Relaxed structures from a DFT study of interstitial H in amorphous In-Ga-Zn oxide (In:Ga:Zn = 1:4:1)

They can include metastable forms and reference structures, such as a clean host or a free molecule. Learned potentials proposed many of the starting structures, and made any amorphous part.

A periodic cell (Ga48HIn12O102Zn12, charge -1), relaxed in r2SCAN:
175
Lattice="12.8 0 0 0 12.8 0 0 0 12.8" pbc="T T T"
O 8.47 0.046 0.007
O 7.423 4.601 0.199
O 5.369 0.115 0.27
Zn 11.972 5.655 0.263
O 11.092 10.778 0.297
O 0.043 3.876 0.351
O 4.876 3.902 0.427
O 2.72 5.954 0.367
O 8.376 9.971 0.483
O 11.722 1.276 0.592
Ga 5.318 2.002 0.578
O 9.535 3 0.619
In 6.917 11.484 0.649
Ga 1.338 10.778 0.778
Zn 1.683 7.584 0.9
Ga 2.655 0.776 1.16
O 10.316 5.572 1.174
Zn 8.704 1.394 1.297
O 10.813 8.4 1.288
Zn 1.467 4.639 1.356
O 7.934 6.876 1.487
Ga 4.244 8.847 1.495
Ga 9.843 10.013 1.635
O 2.789 11.779 1.574
O 6.794 2.197 1.732
In 4.251 5.405 1.778
O 0.364 6.396 1.779
O 5.626 10.069 1.822
O 5.087 7.271 1.895
O 4.063 1.625 2.05
Ga 7.083 4.094 1.973
O 1.456 1.813 2.111
Ga 10.091 4.003 2.062
Ga 9.65 7.153 2.053
O 2.497 8.918 2.118
Ga 12.441 1.772 2.217
Zn 6.836 8.045 2.484
O 0.488 11.15 2.455
O 7.14 12.137 2.644
O 2.661 4.407 2.897
O 10.092 11.351 2.932
O 11.549 3.252 2.96
O 8.845 8.859 2.959
O 9.356 1.23 3.12
O 8.556 4.14 3.088
O 5.71 4.623 3.102
In 5.701 0.961 3.27
Ga 2.125 11.571 3.316
Ga 12.41 6.951 3.365
O 12.089 0.61 3.65
Ga 6.092 10.669 3.612
Ga 11.809 11.473 3.553
O 10.571 6.591 3.657
O 0.127 8.643 3.821
In 2.68 2.405 3.885
Ga 8.506 12.498 3.952
Ga 2.01 8.7 4.139
O 6.171 8.858 4.124
O 4.987 12.024 4.222
O 3.2 7.307 4.384
O 2.874 10.315 4.386
O 2.215 0.224 4.504
Ga 10.635 1.337 4.475
Zn 8.311 2.895 4.545
Zn 12.392 4.113 4.484
Zn 2.339 5.578 4.526
O 0.418 5.846 4.631
O 7.284 1.185 4.661
O 4.684 2.386 4.651
Ga 8.871 9.425 4.698
O 7.712 10.926 4.84
Ga 5.263 4.286 4.899
O 1.029 2.933 5.075
O 12.698 11.21 5.143
O 10.577 9.865 5.221
O 10.141 2.776 5.447
Ga 9.97 6.692 5.42
In 4.987 7.801 5.4
O 9.745 0.007 5.49
O 5.981 5.976 5.63
O 3.573 4.603 5.738
O 8.535 7.827 5.682
Ga 12.289 9.202 5.659
O 6.823 3.582 5.817
Ga 0.916 12.605 5.818
In 3.788 11.545 5.904
O 9.188 5.175 6.136
O 1.266 8.752 6.053
O 11.492 7.403 6.183
In 6.043 1.599 6.335
O 5.35 10.203 6.425
O 12.01 4.422 6.545
Ga 7.374 5.221 6.565
Ga 0.371 2.816 6.845
Ga 7.023 11.034 6.847
Zn 10.405 11.03 6.822
O 0.05 0.986 6.873
Ga 12.664 6.168 6.901
O 4.389 0.449 6.981
O 1.96 11.59 6.99
O 7.325 0.023 7.142
Ga 10.163 3.711 7.082
Ga 9.054 0.665 7.174
O 1.701 6.254 7.236
O 3.959 8.12 7.19
O 8.607 10.091 7.201
Ga 2.967 4.875 7.466
Ga 2.176 8.063 7.47
Ga 8.169 8.344 7.487
O 11.999 9.96 7.597
O 8.77 2.408 7.805
O 1.766 3.46 7.918
O 6.473 7.843 7.921
O 10.28 12.498 8.111
Ga 5.194 9.204 8.168
Ga 0.864 10.709 8.2
O 11.632 2.629 8.303
O 5.839 2.262 8.393
O 7.38 5.334 8.405
O 10.169 4.802 8.646
O 9.382 7.546 8.58
O 6.373 10.601 8.632
Ga 4.458 1 8.709
O 12.362 6.936 8.664
O 1.832 9.286 8.831
O 3.993 5.336 8.87
In 11.894 0.639 9.019
Zn 5.704 6.211 8.961
In 11.163 8.61 9.098
Ga 7.486 2.304 9.254
Ga 8.887 5.916 9.351
O 0.505 12 9.441
O 2.956 1.631 9.574
Ga 11.434 3.942 9.594
Ga 1.521 3.126 9.746
O 4.523 8.761 9.848
O 7.817 0.602 9.925
O 0.292 4.601 9.979
Ga 6.737 11.773 9.951
O 5.058 12.678 10.021
Ga 0.432 6.44 10.202
H 12.448 9.313 10.304
O 2.111 7.09 10.486
O 0.361 1.887 10.618
O 8.41 11.043 10.554
O 7.732 3.443 10.67
In 2.583 9.143 10.836
Zn 1.623 12.669 10.877
O 10.874 0.21 10.974
O 5.589 5.733 11.008
O 10.121 8.771 10.964
O 2.65 3.811 11.076
In 3.5 5.723 11.122
Ga 9.08 12.697 11.091
Ga 3.668 2.319 11.152
O 10.733 3.366 11.166
O 9.016 5.778 11.168
O 2.9 11.163 11.32
O 5.457 2.342 11.427
O 7.187 8.224 11.377
Ga 5.537 8.989 11.358
Ga 8.567 9.483 11.507
O 5.92 10.82 11.584
Ga 6.161 4.099 11.681
O 12.283 6.886 11.686
Ga 4.422 12.094 11.689
Ga 9.07 4.02 11.914
Ga 12.148 2.569 12.084
O 2.975 0.945 12.169
In 11.767 8.879 12.24
Zn 7.699 6.618 12.405
O 4.073 8.679 12.435
Ga 11.677 12.388 12.542
O 1.091 9.207 12.609
O 0.686 12.178 12.55

A periodic cell (Ga48HIn12O102Zn12, charge -1), relaxed in HSE06:
175
Lattice="12.8 0 0 0 12.8 0 0 0 12.8" pbc="T T T"
O 8.448 0.056 0
O 7.431 4.598 0.196
O 5.356 0.104 0.265
O 0.047 3.882 0.346
Zn 11.965 5.661 0.277
O 11.106 10.785 0.308
O 2.74 5.953 0.365
O 4.911 3.903 0.46
O 8.385 10.002 0.487
O 11.743 1.279 0.576
Ga 5.313 1.99 0.582
O 9.536 3 0.606
In 6.911 11.491 0.657
Ga 1.315 10.773 0.799
Zn 1.692 7.59 0.898
Ga 2.653 0.771 1.154
O 10.317 5.58 1.196
Zn 8.688 1.404 1.292
Zn 1.474 4.66 1.345
O 10.802 8.409 1.289
O 7.942 6.894 1.485
Ga 4.25 8.846 1.491
Ga 9.844 10.019 1.641
O 2.769 11.779 1.574
O 6.78 2.186 1.736
In 4.257 5.403 1.779
O 0.369 6.411 1.773
O 5.636 10.059 1.829
O 5.077 7.267 1.898
O 4.062 1.609 2.045
Ga 7.059 4.079 1.961
O 1.457 1.801 2.114
Ga 10.077 4.002 2.052
Ga 9.649 7.164 2.064
O 2.51 8.915 2.122
Ga 12.44 1.778 2.206
Zn 6.828 8.049 2.486
O 0.49 11.142 2.476
O 7.121 12.139 2.649
O 11.538 3.248 2.946
O 2.671 4.402 2.887
O 10.099 11.335 2.95
O 8.841 8.861 2.966
O 9.335 1.216 3.115
O 8.54 4.118 3.066
O 5.708 4.628 3.108
In 5.685 0.954 3.276
Ga 2.13 11.579 3.32
Ga 12.413 6.947 3.364
O 12.069 0.619 3.632
Ga 6.086 10.663 3.619
Ga 11.811 11.488 3.559
O 10.573 6.611 3.663
O 0.135 8.63 3.834
In 2.673 2.404 3.877
Ga 8.483 12.499 3.958
Ga 2.012 8.709 4.141
O 6.145 8.855 4.135
O 4.976 12.018 4.219
O 3.188 7.311 4.396
O 2.864 10.325 4.392
O 2.202 0.226 4.506
Ga 10.614 1.336 4.456
Zn 8.303 2.896 4.542
Zn 12.389 4.098 4.482
Zn 2.334 5.573 4.513
O 4.668 2.388 4.644
O 0.416 5.823 4.596
O 7.263 1.188 4.657
Ga 8.876 9.428 4.702
O 7.708 10.92 4.833
Ga 5.257 4.282 4.898
O 1.037 2.93 5.073
O 10.578 9.842 5.241
O 12.671 11.229 5.162
O 10.144 2.776 5.437
Ga 9.977 6.696 5.423
In 4.978 7.774 5.39
O 9.729 0.019 5.479
O 5.982 5.97 5.632
O 3.575 4.617 5.741
O 8.547 7.83 5.691
Ga 12.29 9.188 5.662
O 6.813 3.579 5.815
Ga 0.922 12.598 5.83
In 3.791 11.546 5.907
O 9.192 5.175 6.131
O 1.268 8.772 6.058
O 11.508 7.381 6.183
In 6.04 1.597 6.331
O 5.349 10.233 6.446
O 12.022 4.416 6.555
Ga 7.379 5.215 6.555
Ga 0.387 2.816 6.842
Zn 10.414 11.015 6.832
O 0.086 0.992 6.89
Ga 12.652 6.158 6.946
Ga 7.022 11.041 6.856
O 4.396 0.451 6.976
O 1.965 11.577 6.989
O 7.33 0.028 7.129
Ga 10.168 3.704 7.075
Ga 9.058 0.663 7.165
O 1.691 6.269 7.238
O 3.969 8.137 7.173
O 8.6 10.092 7.191
Ga 2.959 4.888 7.46
Ga 2.187 8.072 7.457
Ga 8.175 8.347 7.489
O 12 9.944 7.615
O 8.777 2.402 7.8
O 1.764 3.475 7.922
O 6.482 7.849 7.93
O 10.298 12.509 8.089
Ga 5.206 9.206 8.164
Ga 0.866 10.697 8.201
O 11.63 2.621 8.302
O 5.851 2.252 8.383
O 7.391 5.346 8.39
O 10.177 4.795 8.636
O 9.388 7.558 8.588
O 6.386 10.601 8.639
Ga 4.466 1.001 8.703
O 12.351 6.93 8.689
O 1.836 9.276 8.833
O 3.98 5.358 8.859
In 11.898 0.639 9.013
Zn 5.708 6.194 8.96
In 11.17 8.608 9.119
Ga 7.493 2.293 9.245
Ga 8.901 5.916 9.334
O 0.503 12.004 9.425
O 2.97 1.643 9.56
Ga 11.438 3.932 9.588
Ga 1.519 3.135 9.746
O 4.531 8.776 9.846
O 7.828 0.597 9.917
O 0.288 4.607 9.978
Ga 6.746 11.773 9.951
O 5.072 12.687 10.016
Ga 0.427 6.444 10.223
H 12.46 9.305 10.309
O 2.106 7.092 10.517
O 0.355 1.904 10.608
O 8.413 11.047 10.561
O 7.717 3.424 10.671
In 2.596 9.141 10.832
Zn 1.621 12.635 10.878
O 10.871 0.201 10.969
O 5.566 5.706 11.002
O 10.129 8.793 10.974
Ga 3.656 2.307 11.146
O 2.657 3.809 11.067
In 3.492 5.717 11.114
O 9.008 5.76 11.149
Ga 9.078 12.697 11.097
O 10.735 3.37 11.161
O 2.919 11.159 11.283
O 5.435 2.349 11.45
O 7.192 8.237 11.401
Ga 5.544 9 11.354
Ga 8.57 9.494 11.518
O 5.93 10.827 11.582
Ga 6.159 4.095 11.694
O 12.275 6.894 11.698
Ga 4.433 12.089 11.673
Ga 9.06 4.005 11.896
Ga 12.152 2.582 12.079
O 2.964 0.944 12.166
In 11.764 8.881 12.254
Zn 7.731 6.619 12.408
O 4.083 8.697 12.432
O 0.685 12.161 12.548
Ga 11.681 12.389 12.532
O 1.087 9.216 12.615
